Relaxed point defects in Na3AuPo2 (R-3c)

Each is one defect in a periodic cell, named by the atoms that it adds and removes. Nearby atoms may have rearranged, and its site needn't be the most stable one. Unless it was free, the lattice is the bulk crystal's, which may come from another functional.

One interstitial H atom (Au8HNa24Po16, charge +1), loosely relaxed in r2SCAN+rVV10:
49
Lattice="0 9.8543 6.1659 8.5341 -4.9272 6.1659 8.5341 4.9272 -6.1659" pbc="T T T"
Po 8.503 5.034 -3.477
H 10.132 4.274 -3.382
Au 12.707 2.541 -3.127
Na 7.218 2.563 -1.419
Na 11.333 5.082 -1.225
Na 7.182 7.296 -1.244
Po 4.268 2.482 -0.433
Po 12.774 2.466 -0.429
Po 8.551 9.893 -0.413
Au 8.549 0.022 -0.017
Au 17.009 0.06 -0.021
Au 4.313 7.332 -0.045
Po 8.559 4.914 0.394
Na 13.92 0.095 1.34
Na 9.87 12.036 1.449
Na 5.604 0.21 1.507
Na 10.199 2.458 1.545
Na 1.707 2.618 1.494
Na 5.586 4.739 1.537
Na 14.164 4.742 1.543
Na 9.851 7.593 1.546
Na 5.912 9.856 1.549
Po 8.542 0.036 2.686
Po 4.26 7.398 2.653
Po 12.782 7.371 2.672
Au 8.562 4.929 3.094
Po 12.967 2.359 3.417
Po 4.272 2.474 3.436
Po 8.535 9.883 3.438
Na 15.412 7.357 4.534
Na 2.963 9.727 4.526
Na 7.155 -2.206 4.559
Na 11.181 0.006 4.594
Na 7.206 2.324 4.617
Na 11.496 4.99 4.58
Na 2.955 5.118 4.587
Na 6.91 7.41 4.599
Na 11.454 9.664 4.587
Po 8.534 4.949 5.788
Au 4.292 2.521 6.144
Po 8.529 0.016 6.507
Po 12.781 7.304 6.485
Po 4.231 7.464 6.51
Na 9.839 2.64 7.699
Na 5.817 4.983 7.696
Na 9.854 7.26 7.685
Au 8.54 0.008 9.212
Au 12.816 7.38 9.195
Po 8.484 4.957 9.645

One interstitial H atom (Au8HNa24Po16, charge -1), loosely relaxed in r2SCAN+rVV10:
49
Lattice="0 9.8543 6.1659 8.5341 -4.9272 6.1659 8.5341 4.9272 -6.1659" pbc="T T T"
Po 8.734 5.214 -3.443
Au 12.8 2.492 -3.047
Na 7.312 2.868 -1.692
Na 11.198 4.998 -1.538
Na 7.259 7.144 -1.53
Po 4.373 2.519 -0.424
Po 8.606 9.72 -0.397
Po 12.828 2.457 -0.347
Au 8.517 0.073 -0.007
Po 8.594 4.926 0.421
H 7.441 12.829 0.754
Na 14.345 0.013 1.51
Na 5.578 0.199 1.538
Na 14.14 4.751 1.523
Na 5.912 9.925 1.492
Na 9.72 12.29 1.518
Na 10.173 2.496 1.585
Na 1.745 2.613 1.565
Na 5.649 4.829 1.556
Na 9.83 7.538 1.595
Po 8.512 0.049 2.702
Po 12.761 7.395 2.681
Po 4.263 7.461 2.712
Au 0.053 4.879 3.074
Au 8.508 4.922 3.123
Po 4.378 2.518 3.455
Po 12.84 2.453 3.475
Po 8.532 9.93 3.456
Na 15.332 7.04 4.43
Na 11.197 -0.011 4.564
Na 7.268 2.359 4.613
Na 3.006 5.111 4.645
Na 11.384 5.055 4.623
Na 6.908 7.451 4.623
Na 11.469 9.716 4.625
Na 7.254 -2.275 4.729
Na 2.9 9.738 4.728
Po 8.466 4.987 5.837
Au 16.588 9.006 5.892
Au 4.317 2.49 6.15
Au 12.8 2.5 6.178
Po 8.573 0.1 6.54
Po 12.644 7.354 6.517
Po 4.238 7.408 6.585
Na 9.776 7.294 7.68
Na 9.833 2.76 7.776
Na 5.922 4.978 7.824
Au 12.77 7.397 9.212
Po 8.611 5.11 9.622

One interstitial H atom (Au8HNa24Po16, atomic moments summing to 0.5 μB), loosely relaxed in r2SCAN+rVV10:
49
Lattice="0 9.8543 6.1659 8.5341 -4.9272 6.1659 8.5341 4.9272 -6.1659" pbc="T T T"
Po 8.508 4.98 -3.488
Au 12.356 2.743 -3.097
H 10.919 3.581 -3.135
Na 7.223 2.647 -1.56
Na 7.177 7.216 -1.55
Na 11.214 5.085 -1.363
Po 4.268 2.475 -0.421
Po 12.826 2.477 -0.414
Po 8.515 9.838 -0.442
Po 8.523 4.94 0.39
Na 9.759 12.178 1.392
Na 5.559 0.187 1.529
Na 14.108 0.166 1.506
Na 1.633 2.496 1.521
Na 10.164 2.465 1.505
Na 5.577 4.785 1.516
Na 14.133 4.752 1.518
Na 9.838 7.592 1.541
Na 5.881 9.874 1.505
Po 8.513 0.024 2.653
Po 4.252 7.417 2.658
Po 12.792 7.406 2.673
Au 8.528 4.954 3.079
Po 12.795 2.466 3.438
Po 8.533 9.883 3.434
Po 4.284 2.514 3.455
Na 7.186 -2.262 4.564
Na 11.182 0.008 4.59
Na 7.217 2.321 4.611
Na 2.937 5.143 4.606
Na 11.464 5.098 4.61
Na 6.91 7.421 4.594
Na 15.449 7.392 4.588
Na 2.949 9.668 4.611
Na 11.467 9.727 4.614
Po 8.512 4.958 5.769
Au 12.808 2.465 6.134
Au 8.517 9.875 6.125
Au 8.505 -4.881 6.154
Au 4.284 2.521 6.153
Po 8.539 0.013 6.514
Po 4.273 7.391 6.537
Po 12.796 7.403 6.532
Na 9.846 2.648 7.679
Na 5.856 4.988 7.744
Na 9.848 7.243 7.683
Au 8.528 0.007 9.204
Au 12.799 7.395 9.221
Po 8.53 4.946 9.636
